Relaxed structures from a DFT study of a neutral O atom on N's site in clean GaN(10-10), strained by +3.0% in its plane

They can include metastable forms and reference structures, such as a clean host or a free molecule. Learned potentials proposed many of the starting structures, and made any amorphous part.

A slab (Ga80H16N79O, net moment 1 μB), relaxed in r2SCAN+rVV10 with the first 48 atoms held:
176
Lattice="13.0888 0 0 0 10.6586 0 0 0 25" pbc="T T F"
H 0 4.79 6
H 3.272 4.79 6
H 6.544 4.79 6
H 9.817 4.79 6
H 0 10.119 6
H 3.272 10.119 6
H 6.544 10.119 6
H 9.817 10.119 6
H 0 2.355 6.526
H 3.272 2.355 6.526
H 6.544 2.355 6.526
H 9.817 2.355 6.526
H 0 7.684 6.526
H 3.272 7.684 6.526
H 6.544 7.684 6.526
H 9.817 7.684 6.526
Ga 0 0 7.474
Ga 3.272 0 7.474
Ga 6.544 0 7.474
Ga 9.817 0 7.474
N 0 2.008 7.474
N 3.272 2.008 7.474
N 6.544 2.008 7.474
N 9.817 2.008 7.474
Ga 0 5.329 7.474
Ga 3.272 5.329 7.474
Ga 6.544 5.329 7.474
Ga 9.817 5.329 7.474
N 0 7.337 7.474
N 3.272 7.337 7.474
N 6.544 7.337 7.474
N 9.817 7.337 7.474
Ga 1.636 2.665 8.372
Ga 4.908 2.665 8.372
Ga 8.181 2.665 8.372
Ga 11.453 2.665 8.372
N 1.636 4.672 8.372
N 4.908 4.672 8.372
N 8.181 4.672 8.372
N 11.453 4.672 8.372
Ga 1.636 7.994 8.372
Ga 4.908 7.994 8.372
Ga 8.181 7.994 8.372
Ga 11.453 7.994 8.372
N 1.636 10.002 8.372
N 4.908 10.002 8.372
N 8.181 10.002 8.372
N 11.453 10.002 8.372
N 1.635 1.984 10.19
N 4.908 1.984 10.19
N 8.181 1.984 10.19
N 11.453 1.984 10.191
Ga 1.635 5.312 10.192
Ga 4.908 5.312 10.192
Ga 8.182 5.312 10.192
Ga 11.453 5.312 10.193
N 1.635 7.313 10.19
N 4.908 7.313 10.19
N 8.181 7.313 10.19
N 11.453 7.313 10.191
Ga 1.636 10.642 10.193
Ga 4.908 10.642 10.193
Ga 8.181 10.642 10.193
Ga 11.453 10.642 10.193
Ga 0 2.661 11.076
Ga 3.272 2.661 11.074
Ga 6.545 2.661 11.074
Ga 9.817 2.661 11.076
N 0 4.649 11.073
N 3.272 4.648 11.07
N 6.545 4.648 11.07
N 9.817 4.649 11.073
Ga 0 7.992 11.075
Ga 3.272 7.992 11.073
Ga 6.545 7.992 11.073
Ga 9.817 7.992 11.075
N 0 9.978 11.073
N 3.272 9.978 11.071
N 6.545 9.978 11.071
N 9.817 9.978 11.073
N 0.001 1.984 12.91
N 3.272 1.983 12.906
N 6.545 1.983 12.906
N 9.816 1.984 12.91
Ga -0.001 5.317 12.902
Ga 3.271 5.318 12.897
Ga 6.545 5.318 12.897
Ga 9.818 5.317 12.902
N 0 7.312 12.909
N 3.271 7.313 12.907
N 6.545 7.313 12.907
N 9.817 7.312 12.909
Ga 0 10.648 12.903
Ga 3.272 10.648 12.901
Ga 6.545 10.648 12.901
Ga 9.817 10.648 12.903
Ga 1.64 2.66 13.778
Ga 4.908 2.659 13.773
Ga 8.177 2.66 13.779
Ga 11.453 2.662 13.775
N 1.637 4.649 13.765
N 4.908 4.649 13.758
N 8.179 4.649 13.765
N 11.453 4.65 13.771
Ga 1.636 7.994 13.772
Ga 4.908 7.996 13.766
Ga 8.181 7.994 13.772
Ga 11.453 7.992 13.774
N 1.636 9.979 13.766
N 4.908 9.98 13.763
N 8.181 9.979 13.766
N 11.453 9.979 13.767
N 1.644 1.985 15.621
N 4.908 1.979 15.609
N 8.173 1.985 15.621
N 11.453 1.981 15.621
Ga 1.633 5.304 15.608
Ga 4.908 5.312 15.595
Ga 8.184 5.304 15.608
Ga 11.453 5.305 15.621
N 1.638 7.308 15.618
N 4.908 7.313 15.612
N 8.179 7.308 15.618
N 11.453 7.309 15.62
Ga 1.637 10.642 15.616
Ga 4.908 10.638 15.613
Ga 8.18 10.642 15.616
Ga 11.453 10.636 15.617
Ga 0.005 2.673 16.442
Ga 9.811 2.673 16.443
Ga 0.001 8.008 16.442
Ga 3.273 8.016 16.432
Ga 6.543 8.015 16.432
Ga 9.816 8.008 16.441
Ga 3.297 2.664 16.474
Ga 6.52 2.664 16.475
N 0.004 4.652 16.466
N 3.282 4.652 16.451
N 6.535 4.652 16.451
N 9.813 4.652 16.466
N 0.001 9.983 16.461
N 3.272 9.985 16.459
N 6.544 9.985 16.46
N 9.816 9.983 16.461
N 3.277 1.975 18.342
N 6.539 1.975 18.342
Ga 3.236 5.292 18.321
Ga 6.58 5.292 18.321
N 0.003 7.281 18.35
N 3.28 7.27 18.348
N 6.537 7.27 18.348
N 9.813 7.281 18.35
N 9.818 1.955 18.354
N 13.087 1.955 18.354
Ga 0.004 5.288 18.398
Ga 9.813 5.288 18.398
Ga 0.001 10.618 18.395
Ga 3.272 10.642 18.393
Ga 6.545 10.642 18.393
Ga 9.816 10.618 18.395
Ga 1.645 2.795 18.901
Ga 8.171 2.795 18.901
Ga 11.453 2.806 18.905
O 4.908 4.606 18.947
Ga 1.64 8.136 18.902
Ga 4.908 8.146 18.891
Ga 8.177 8.136 18.902
Ga 11.453 8.134 18.903
N 1.653 4.614 19.102
N 8.164 4.614 19.102
N 11.453 4.619 19.101
N 1.641 9.945 19.092
N 8.176 9.945 19.092
N 11.453 9.944 19.096
N 4.908 9.951 19.083
Ga 4.908 2.669 19.302

A slab (Ga80H16N79O, net moment 1 μB), relaxed in r2SCAN+rVV10 with the first 48 atoms held:
176
Lattice="13.0888 0 0 0 10.6586 0 0 0 25" pbc="T T F"
H 0 4.79 6
H 3.272 4.79 6
H 6.544 4.79 6
H 9.817 4.79 6
H 0 10.119 6
H 3.272 10.119 6
H 6.544 10.119 6
H 9.817 10.119 6
H 0 2.355 6.526
H 3.272 2.355 6.526
H 6.544 2.355 6.526
H 9.817 2.355 6.526
H 0 7.684 6.526
H 3.272 7.684 6.526
H 6.544 7.684 6.526
H 9.817 7.684 6.526
Ga 0 0 7.474
Ga 3.272 0 7.474
Ga 6.544 0 7.474
Ga 9.817 0 7.474
N 0 2.008 7.474
N 3.272 2.008 7.474
N 6.544 2.008 7.474
N 9.817 2.008 7.474
Ga 0 5.329 7.474
Ga 3.272 5.329 7.474
Ga 6.544 5.329 7.474
Ga 9.817 5.329 7.474
N 0 7.337 7.474
N 3.272 7.337 7.474
N 6.544 7.337 7.474
N 9.817 7.337 7.474
Ga 1.636 2.665 8.372
Ga 4.908 2.665 8.372
Ga 8.181 2.665 8.372
Ga 11.453 2.665 8.372
N 1.636 4.672 8.372
N 4.908 4.672 8.372
N 8.181 4.672 8.372
N 11.453 4.672 8.372
Ga 1.636 7.994 8.372
Ga 4.908 7.994 8.372
Ga 8.181 7.994 8.372
Ga 11.453 7.994 8.372
N 1.636 10.002 8.372
N 4.908 10.002 8.372
N 8.181 10.002 8.372
N 11.453 10.002 8.372
N 1.636 1.984 10.191
N 4.907 1.984 10.191
N 8.182 1.984 10.19
N 11.454 1.984 10.191
Ga 1.635 5.312 10.193
Ga 4.908 5.312 10.193
Ga 8.181 5.312 10.192
Ga 11.453 5.312 10.193
N 1.636 7.313 10.19
N 4.908 7.313 10.19
N 8.181 7.313 10.19
N 11.453 7.313 10.19
Ga 1.635 10.641 10.193
Ga 4.908 10.641 10.193
Ga 8.181 10.641 10.193
Ga 11.453 10.641 10.193
Ga 0 2.662 11.077
Ga 3.27 2.662 11.075
Ga 6.545 2.662 11.072
Ga 9.819 2.662 11.075
N 0 4.648 11.073
N 3.272 4.649 11.072
N 6.544 4.648 11.071
N 9.816 4.648 11.071
Ga 0 7.991 11.075
Ga 3.271 7.991 11.074
Ga 6.544 7.991 11.073
Ga 9.817 7.992 11.074
N 0 9.978 11.073
N 3.272 9.978 11.072
N 6.545 9.978 11.07
N 9.817 9.978 11.072
N 0.002 1.982 12.911
N 3.27 1.984 12.91
N 6.546 1.983 12.905
N 9.821 1.983 12.909
Ga -0.001 5.317 12.903
Ga 3.27 5.317 12.901
Ga 6.544 5.318 12.899
Ga 9.817 5.317 12.9
N 0 7.313 12.909
N 3.271 7.313 12.908
N 6.544 7.313 12.907
N 9.816 7.312 12.908
Ga -0.001 10.646 12.903
Ga 3.27 10.648 12.901
Ga 6.546 10.646 12.899
Ga 9.819 10.648 12.902
Ga 1.631 2.662 13.779
Ga 4.91 2.663 13.765
Ga 8.184 2.662 13.767
Ga 11.458 2.663 13.784
N 1.636 4.649 13.768
N 4.908 4.65 13.763
N 8.179 4.649 13.763
N 11.451 4.65 13.764
Ga 1.635 7.993 13.773
Ga 4.908 7.992 13.769
Ga 8.181 7.992 13.77
Ga 11.452 7.993 13.774
N 1.636 9.98 13.768
N 4.909 9.979 13.763
N 8.181 9.978 13.763
N 11.453 9.98 13.767
N 1.639 1.978 15.632
N 4.907 1.984 15.614
N 8.183 1.978 15.611
N 11.465 1.985 15.625
Ga 1.627 5.307 15.618
Ga 4.908 5.306 15.611
Ga 8.182 5.305 15.612
Ga 11.451 5.303 15.614
N 1.635 7.311 15.618
N 4.907 7.308 15.614
N 8.179 7.308 15.616
N 11.451 7.309 15.616
Ga 1.629 10.635 15.618
Ga 4.912 10.639 15.607
Ga 8.184 10.633 15.612
Ga 11.455 10.644 15.618
Ga 3.261 2.697 16.408
Ga 6.55 2.676 16.423
Ga 9.823 2.673 16.436
Ga 3.271 7.999 16.439
Ga 6.543 8.003 16.437
Ga 9.817 8.006 16.439
Ga 13.084 8.011 16.443
Ga 0.022 2.681 16.5
N 3.272 4.65 16.459
N 6.542 4.651 16.458
N 9.812 4.651 16.458
N 13.084 4.656 16.455
N 3.276 9.985 16.454
N 6.544 9.979 16.455
N 9.817 9.982 16.46
N 13.087 9.985 16.464
O 3.391 1.927 18.252
N 6.56 1.937 18.336
N 9.802 1.948 18.344
N 3.272 7.275 18.346
N 6.538 7.279 18.348
N 9.813 7.28 18.344
N 13.082 7.283 18.345
N 13.067 1.963 18.363
Ga 3.242 5.263 18.395
Ga 6.54 5.287 18.386
Ga 9.812 5.288 18.39
Ga 13.083 5.279 18.381
Ga 3.279 10.568 18.374
Ga 6.553 10.604 18.383
Ga 9.816 10.614 18.395
Ga 13.08 10.643 18.402
Ga 4.965 2.803 18.89
Ga 8.187 2.807 18.9
Ga 11.434 2.802 18.901
Ga 1.629 8.129 18.896
Ga 4.904 8.129 18.904
Ga 8.181 8.127 18.903
Ga 11.451 8.135 18.904
N 1.62 4.612 19.07
N 4.892 4.599 19.086
N 8.171 4.617 19.096
N 11.442 4.615 19.093
N 1.639 9.949 19.073
N 4.913 9.948 19.096
N 8.18 9.937 19.097
N 11.45 9.944 19.101
Ga 1.505 2.785 19.393

A slab (Ga80H16N79O, net moment 1 μB), relaxed in r2SCAN+rVV10 with the first 48 atoms held:
176
Lattice="13.0888 0 0 0 10.6586 0 0 0 25" pbc="T T F"
H 0 4.79 6
H 3.272 4.79 6
H 6.544 4.79 6
H 9.817 4.79 6
H 0 10.119 6
H 3.272 10.119 6
H 6.544 10.119 6
H 9.817 10.119 6
H 0 2.355 6.526
H 3.272 2.355 6.526
H 6.544 2.355 6.526
H 9.817 2.355 6.526
H 0 7.684 6.526
H 3.272 7.684 6.526
H 6.544 7.684 6.526
H 9.817 7.684 6.526
Ga 0 0 7.474
Ga 3.272 0 7.474
Ga 6.544 0 7.474
Ga 9.817 0 7.474
N 0 2.008 7.474
N 3.272 2.008 7.474
N 6.544 2.008 7.474
N 9.817 2.008 7.474
Ga 0 5.329 7.474
Ga 3.272 5.329 7.474
Ga 6.544 5.329 7.474
Ga 9.817 5.329 7.474
N 0 7.337 7.474
N 3.272 7.337 7.474
N 6.544 7.337 7.474
N 9.817 7.337 7.474
Ga 1.636 2.665 8.372
Ga 4.908 2.665 8.372
Ga 8.181 2.665 8.372
Ga 11.453 2.665 8.372
N 1.636 4.672 8.372
N 4.908 4.672 8.372
N 8.181 4.672 8.372
N 11.453 4.672 8.372
Ga 1.636 7.994 8.372
Ga 4.908 7.994 8.372
Ga 8.181 7.994 8.372
Ga 11.453 7.994 8.372
N 1.636 10.002 8.372
N 4.908 10.002 8.372
N 8.181 10.002 8.372
N 11.453 10.002 8.372
N 1.636 1.983 10.19
N 4.908 1.983 10.19
N 8.181 1.983 10.19
N 11.453 1.983 10.19
Ga 1.636 5.313 10.192
Ga 4.908 5.313 10.192
Ga 8.181 5.312 10.193
Ga 11.452 5.312 10.193
N 1.636 7.313 10.191
N 4.908 7.313 10.191
N 8.18 7.313 10.191
N 11.453 7.313 10.191
Ga 1.635 10.641 10.193
Ga 4.909 10.641 10.193
Ga 8.181 10.641 10.193
Ga 11.452 10.641 10.193
Ga -0.001 2.66 11.073
Ga 3.272 2.66 11.072
Ga 6.545 2.66 11.073
Ga 9.817 2.661 11.075
N 0.002 4.648 11.074
N 3.272 4.648 11.074
N 6.543 4.648 11.074
N 9.817 4.648 11.073
Ga 0 7.992 11.075
Ga 3.272 7.993 11.072
Ga 6.545 7.992 11.075
Ga 9.817 7.992 11.076
N 0 9.978 11.073
N 3.272 9.978 11.073
N 6.544 9.978 11.073
N 9.817 9.978 11.073
N 0 1.983 12.908
N 3.272 1.982 12.907
N 6.544 1.983 12.908
N 9.817 1.983 12.907
Ga 3.272 5.323 12.896
Ga 6.55 5.319 12.898
Ga 9.817 5.319 12.902
Ga 13.083 5.319 12.898
N 0.002 7.312 12.911
N 3.272 7.313 12.909
N 6.543 7.312 12.911
N 9.817 7.312 12.909
Ga 3.272 10.645 12.902
Ga 6.547 10.646 12.903
Ga 9.817 10.647 12.903
Ga 13.086 10.646 12.903
Ga 1.635 2.657 13.767
Ga 4.909 2.657 13.767
Ga 8.182 2.661 13.775
Ga 11.451 2.661 13.776
N 1.643 4.649 13.774
N 4.901 4.649 13.774
N 8.179 4.65 13.769
N 11.454 4.65 13.769
Ga 1.637 7.993 13.773
Ga 4.907 7.993 13.773
Ga 8.182 7.993 13.777
Ga 11.452 7.993 13.777
N 1.636 9.977 13.769
N 4.908 9.977 13.769
N 8.181 9.979 13.768
N 11.453 9.979 13.768
N 1.633 1.988 15.615
N 4.911 1.988 15.615
N 8.181 1.981 15.618
N 11.452 1.981 15.618
Ga 1.582 5.326 15.591
Ga 4.962 5.326 15.59
Ga 8.189 5.31 15.618
Ga 11.444 5.31 15.618
N 1.644 7.299 15.627
N 4.901 7.299 15.627
N 8.179 7.31 15.621
N 11.454 7.31 15.621
Ga 1.631 10.627 15.619
Ga 4.913 10.627 15.619
Ga 8.183 10.636 15.619
Ga 11.45 10.636 15.62
Ga 3.272 2.589 16.449
O 3.272 4.621 16.393
Ga 6.552 2.672 16.453
Ga 9.817 2.676 16.452
Ga 13.081 2.672 16.454
N 0.003 4.652 16.469
N 6.541 4.652 16.469
N 9.817 4.654 16.469
Ga 3.272 8.007 16.461
Ga 6.549 8.01 16.457
Ga 9.817 8.009 16.453
Ga 13.084 8.01 16.457
N 0 9.983 16.466
N 3.272 9.982 16.467
N 6.544 9.984 16.466
N 9.817 9.985 16.467
N 3.272 1.966 18.342
N 6.549 1.963 18.351
N 9.816 1.961 18.356
N 13.084 1.963 18.351
Ga 6.557 5.308 18.396
Ga 9.817 5.299 18.405
Ga 13.076 5.308 18.396
N 3.272 7.297 18.375
N 6.548 7.293 18.358
N 9.816 7.289 18.356
N 13.085 7.293 18.358
Ga 3.272 10.619 18.406
Ga 6.55 10.628 18.402
Ga 9.817 10.627 18.402
Ga 13.083 10.628 18.402
Ga 3.272 5.354 18.576
Ga 1.63 2.79 18.942
Ga 4.913 2.791 18.937
Ga 8.185 2.81 18.929
Ga 11.449 2.81 18.929
Ga 8.186 8.143 18.93
Ga 11.447 8.143 18.931
Ga 1.622 8.151 18.945
Ga 4.923 8.151 18.945
N 1.636 4.618 19.062
N 4.909 4.618 19.063
N 8.179 4.626 19.105
N 11.454 4.626 19.105
N 1.634 9.965 19.107
N 4.911 9.965 19.108
N 8.181 9.957 19.106
N 11.452 9.957 19.106

A slab (Ga80H16N79O, net moment 1 μB), relaxed in r2SCAN+rVV10 with the first 48 atoms held:
176
Lattice="13.0888 0 0 0 10.6586 0 0 0 25" pbc="T T F"
H 0 4.79 6
H 3.272 4.79 6
H 6.544 4.79 6
H 9.817 4.79 6
H 0 10.119 6
H 3.272 10.119 6
H 6.544 10.119 6
H 9.817 10.119 6
H 0 2.355 6.526
H 3.272 2.355 6.526
H 6.544 2.355 6.526
H 9.817 2.355 6.526
H 0 7.684 6.526
H 3.272 7.684 6.526
H 6.544 7.684 6.526
H 9.817 7.684 6.526
Ga 0 0 7.474
Ga 3.272 0 7.474
Ga 6.544 0 7.474
Ga 9.817 0 7.474
N 0 2.008 7.474
N 3.272 2.008 7.474
N 6.544 2.008 7.474
N 9.817 2.008 7.474
Ga 0 5.329 7.474
Ga 3.272 5.329 7.474
Ga 6.544 5.329 7.474
Ga 9.817 5.329 7.474
N 0 7.337 7.474
N 3.272 7.337 7.474
N 6.544 7.337 7.474
N 9.817 7.337 7.474
Ga 1.636 2.665 8.372
Ga 4.908 2.665 8.372
Ga 8.181 2.665 8.372
Ga 11.453 2.665 8.372
N 1.636 4.672 8.372
N 4.908 4.672 8.372
N 8.181 4.672 8.372
N 11.453 4.672 8.372
Ga 1.636 7.994 8.372
Ga 4.908 7.994 8.372
Ga 8.181 7.994 8.372
Ga 11.453 7.994 8.372
N 1.636 10.002 8.372
N 4.908 10.002 8.372
N 8.181 10.002 8.372
N 11.453 10.002 8.372
N 1.637 1.983 10.192
N 4.908 1.984 10.193
N 8.18 1.983 10.192
N 11.453 1.983 10.19
Ga 1.634 5.312 10.193
Ga 4.908 5.312 10.193
Ga 8.183 5.312 10.193
Ga 11.453 5.312 10.193
N 1.636 7.313 10.19
N 4.908 7.313 10.19
N 8.18 7.313 10.19
N 11.453 7.313 10.189
Ga 1.634 10.639 10.193
Ga 4.908 10.64 10.193
Ga 8.183 10.639 10.193
Ga 11.453 10.641 10.193
Ga 3.268 2.662 11.07
Ga 6.548 2.662 11.07
Ga 9.819 2.662 11.075
Ga 13.087 2.662 11.076
N 0 4.648 11.072
N 3.272 4.647 11.074
N 6.544 4.647 11.074
N 9.817 4.648 11.072
Ga -0.001 7.991 11.076
Ga 3.271 7.99 11.073
Ga 6.545 7.99 11.073
Ga 9.818 7.991 11.076
N 0 9.977 11.072
N 3.273 9.978 11.074
N 6.544 9.978 11.074
N 9.817 9.977 11.072
N 0.001 1.982 12.907
N 3.276 1.982 12.92
N 6.541 1.982 12.92
N 9.816 1.982 12.907
Ga 3.263 5.321 12.901
Ga 6.553 5.321 12.901
Ga 9.821 5.318 12.903
Ga 13.085 5.318 12.903
N 0 7.312 12.908
N 3.272 7.312 12.907
N 6.545 7.312 12.907
N 9.817 7.312 12.908
Ga 3.265 10.642 12.902
Ga 6.552 10.642 12.902
Ga 9.82 10.645 12.903
Ga 13.086 10.645 12.903
Ga 4.908 2.689 13.709
Ga 1.627 2.667 13.776
Ga 8.189 2.667 13.775
Ga 11.453 2.662 13.779
N 1.634 4.65 13.767
N 4.908 4.647 13.77
N 8.182 4.65 13.766
N 11.453 4.648 13.767
Ga 1.632 7.989 13.777
Ga 4.908 7.978 13.771
Ga 8.184 7.989 13.777
Ga 11.453 7.99 13.779
N 1.635 9.977 13.767
N 4.908 9.983 13.764
N 8.181 9.977 13.767
N 11.453 9.977 13.768
N 1.638 1.975 15.613
O 4.909 1.988 15.605
N 8.178 1.975 15.613
N 11.453 1.976 15.619
Ga 1.628 5.308 15.618
Ga 4.908 5.308 15.622
Ga 8.189 5.308 15.618
Ga 11.453 5.303 15.622
N 1.635 7.307 15.618
N 4.908 7.309 15.618
N 8.182 7.307 15.618
N 11.453 7.306 15.619
Ga 4.908 10.53 15.621
Ga 1.627 10.629 15.618
Ga 8.189 10.629 15.618
Ga 11.453 10.632 15.622
Ga 3.206 2.7 16.49
Ga 6.609 2.7 16.488
Ga 9.823 2.673 16.46
Ga 13.083 2.673 16.461
N 0.001 4.648 16.465
N 3.277 4.647 16.458
N 6.54 4.647 16.458
N 9.816 4.648 16.465
Ga 3.265 7.99 16.457
Ga 6.551 7.99 16.457
Ga 9.82 8.001 16.454
Ga 13.086 8.001 16.454
N 0 9.978 16.465
N 3.27 9.985 16.464
N 6.547 9.985 16.464
N 9.816 9.978 16.465
N 3.279 1.952 18.335
N 6.538 1.952 18.335
N 9.817 1.949 18.356
N 13.087 1.949 18.356
Ga -0.001 5.284 18.403
Ga 3.271 5.289 18.415
Ga 6.546 5.289 18.414
Ga 9.818 5.285 18.403
N -0.001 7.278 18.355
N 3.271 7.28 18.355
N 6.546 7.28 18.355
N 9.817 7.278 18.355
Ga 3.272 10.616 18.409
Ga 6.544 10.616 18.409
Ga 9.819 10.616 18.404
Ga 13.086 10.616 18.404
Ga 4.908 2.802 18.939
Ga 11.453 2.797 18.932
Ga 1.632 8.129 18.926
Ga 4.908 8.126 18.932
Ga 8.185 8.129 18.926
Ga 11.453 8.127 18.926
Ga 1.628 2.785 18.979
Ga 8.189 2.788 18.967
N 1.637 4.608 19.095
N 4.908 4.618 19.103
N 8.18 4.608 19.096
N 11.453 4.613 19.104
N 1.637 9.944 19.099
N 4.908 9.943 19.099
N 8.18 9.945 19.099
N 11.453 9.941 19.104

A slab (Ga80H16N79O, net moment 1 μB), relaxed in r2SCAN+rVV10 with the first 48 atoms held:
176
Lattice="13.0888 0 0 0 10.6586 0 0 0 25" pbc="T T F"
H 0 4.79 6
H 3.272 4.79 6
H 6.544 4.79 6
H 9.817 4.79 6
H 0 10.119 6
H 3.272 10.119 6
H 6.544 10.119 6
H 9.817 10.119 6
H 0 2.355 6.526
H 3.272 2.355 6.526
H 6.544 2.355 6.526
H 9.817 2.355 6.526
H 0 7.684 6.526
H 3.272 7.684 6.526
H 6.544 7.684 6.526
H 9.817 7.684 6.526
Ga 0 0 7.474
Ga 3.272 0 7.474
Ga 6.544 0 7.474
Ga 9.817 0 7.474
N 0 2.008 7.474
N 3.272 2.008 7.474
N 6.544 2.008 7.474
N 9.817 2.008 7.474
Ga 0 5.329 7.474
Ga 3.272 5.329 7.474
Ga 6.544 5.329 7.474
Ga 9.817 5.329 7.474
N 0 7.337 7.474
N 3.272 7.337 7.474
N 6.544 7.337 7.474
N 9.817 7.337 7.474
Ga 1.636 2.665 8.372
Ga 4.908 2.665 8.372
Ga 8.181 2.665 8.372
Ga 11.453 2.665 8.372
N 1.636 4.672 8.372
N 4.908 4.672 8.372
N 8.181 4.672 8.372
N 11.453 4.672 8.372
Ga 1.636 7.994 8.372
Ga 4.908 7.994 8.372
Ga 8.181 7.994 8.372
Ga 11.453 7.994 8.372
N 1.636 10.002 8.372
N 4.908 10.002 8.372
N 8.181 10.002 8.372
N 11.453 10.002 8.372
N 1.637 1.983 10.193
N 4.908 1.984 10.193
N 8.18 1.983 10.192
N 11.453 1.983 10.189
Ga 1.634 5.312 10.193
Ga 4.908 5.312 10.193
Ga 8.182 5.313 10.192
Ga 11.453 5.312 10.193
N 1.636 7.313 10.19
N 4.908 7.313 10.19
N 8.18 7.313 10.19
N 11.453 7.313 10.189
Ga 1.634 10.64 10.193
Ga 4.908 10.641 10.193
Ga 8.183 10.64 10.193
Ga 11.453 10.641 10.193
Ga 3.269 2.662 11.073
Ga 6.547 2.663 11.07
Ga 9.82 2.663 11.075
Ga 13.087 2.663 11.078
N 0 4.648 11.071
N 3.272 4.647 11.073
N 6.544 4.648 11.072
N 9.816 4.648 11.07
Ga -0.001 7.991 11.076
Ga 3.271 7.991 11.074
Ga 6.545 7.991 11.072
Ga 9.818 7.991 11.075
N 0 9.978 11.072
N 3.273 9.979 11.074
N 6.544 9.979 11.072
N 9.817 9.978 11.071
N 0.002 1.982 12.907
N 3.276 1.982 12.922
N 6.541 1.983 12.918
N 9.817 1.982 12.906
Ga 3.262 5.319 12.902
Ga 6.551 5.32 12.899
Ga 9.821 5.318 12.9
Ga 13.085 5.317 12.903
N 0 7.312 12.907
N 3.272 7.312 12.907
N 6.544 7.312 12.906
N 9.816 7.312 12.906
Ga 3.264 10.643 12.903
Ga 6.551 10.643 12.901
Ga 9.821 10.646 12.902
Ga 13.086 10.646 12.904
Ga 4.907 2.687 13.716
Ga 1.627 2.668 13.784
Ga 8.19 2.667 13.771
Ga 11.456 2.662 13.783
N 4.909 4.645 13.766
N 8.181 4.65 13.761
N 11.451 4.648 13.762
N 1.634 4.65 13.764
Ga 1.632 7.991 13.778
Ga 4.907 7.98 13.77
Ga 8.184 7.99 13.773
Ga 11.453 7.991 13.777
N 1.636 9.978 13.766
N 4.909 9.984 13.762
N 8.181 9.977 13.763
N 11.452 9.977 13.765
N 1.635 1.974 15.614
O 4.928 1.985 15.596
N 8.177 1.976 15.609
N 11.454 1.978 15.616
Ga 1.625 5.306 15.621
Ga 4.903 5.304 15.619
Ga 8.187 5.306 15.613
Ga 11.455 5.3 15.618
N 1.635 7.308 15.616
N 4.908 7.308 15.615
N 8.18 7.307 15.615
N 11.451 7.305 15.615
Ga 4.906 10.54 15.619
Ga 1.627 10.631 15.622
Ga 8.19 10.63 15.614
Ga 11.456 10.638 15.621
N 3.275 4.646 16.449
N 6.539 4.644 16.449
Ga 6.549 7.993 16.448
Ga 9.821 8.003 16.446
Ga 0.007 2.671 16.496
Ga 3.165 2.707 16.538
Ga 6.601 2.696 16.475
Ga 9.829 2.672 16.451
N 9.813 4.648 16.457
N 13.085 4.647 16.453
Ga 3.265 7.993 16.453
Ga 13.084 8.003 16.451
N 3.272 9.985 16.459
N 6.546 9.987 16.458
N 9.816 9.979 16.459
N 13.087 9.977 16.461
N 3.294 1.95 18.329
N 6.545 1.956 18.328
N 13.082 1.952 18.349
N 3.277 7.276 18.344
N 6.546 7.282 18.344
N 9.815 7.279 18.346
N 13.083 7.272 18.344
N 9.812 1.95 18.351
Ga 0.012 5.266 18.398
Ga 3.255 5.275 18.414
Ga 6.541 5.29 18.406
Ga 9.822 5.285 18.396
Ga -0.001 10.635 18.408
Ga 3.271 10.633 18.414
Ga 6.543 10.618 18.404
Ga 9.822 10.617 18.4
Ga 4.9 2.805 18.908
Ga 8.191 2.802 18.919
Ga 11.463 2.795 18.915
Ga 1.631 8.121 18.901
Ga 4.904 8.13 18.909
Ga 8.185 8.133 18.906
Ga 11.457 8.128 18.91
N 1.636 4.598 19.061
N 4.91 4.617 19.092
N 8.178 4.614 19.088
N 11.45 4.61 19.091
N 1.637 9.931 19.077
N 4.91 9.941 19.093
N 8.179 9.945 19.091
N 11.452 9.938 19.097
Ga 1.627 2.736 19.264
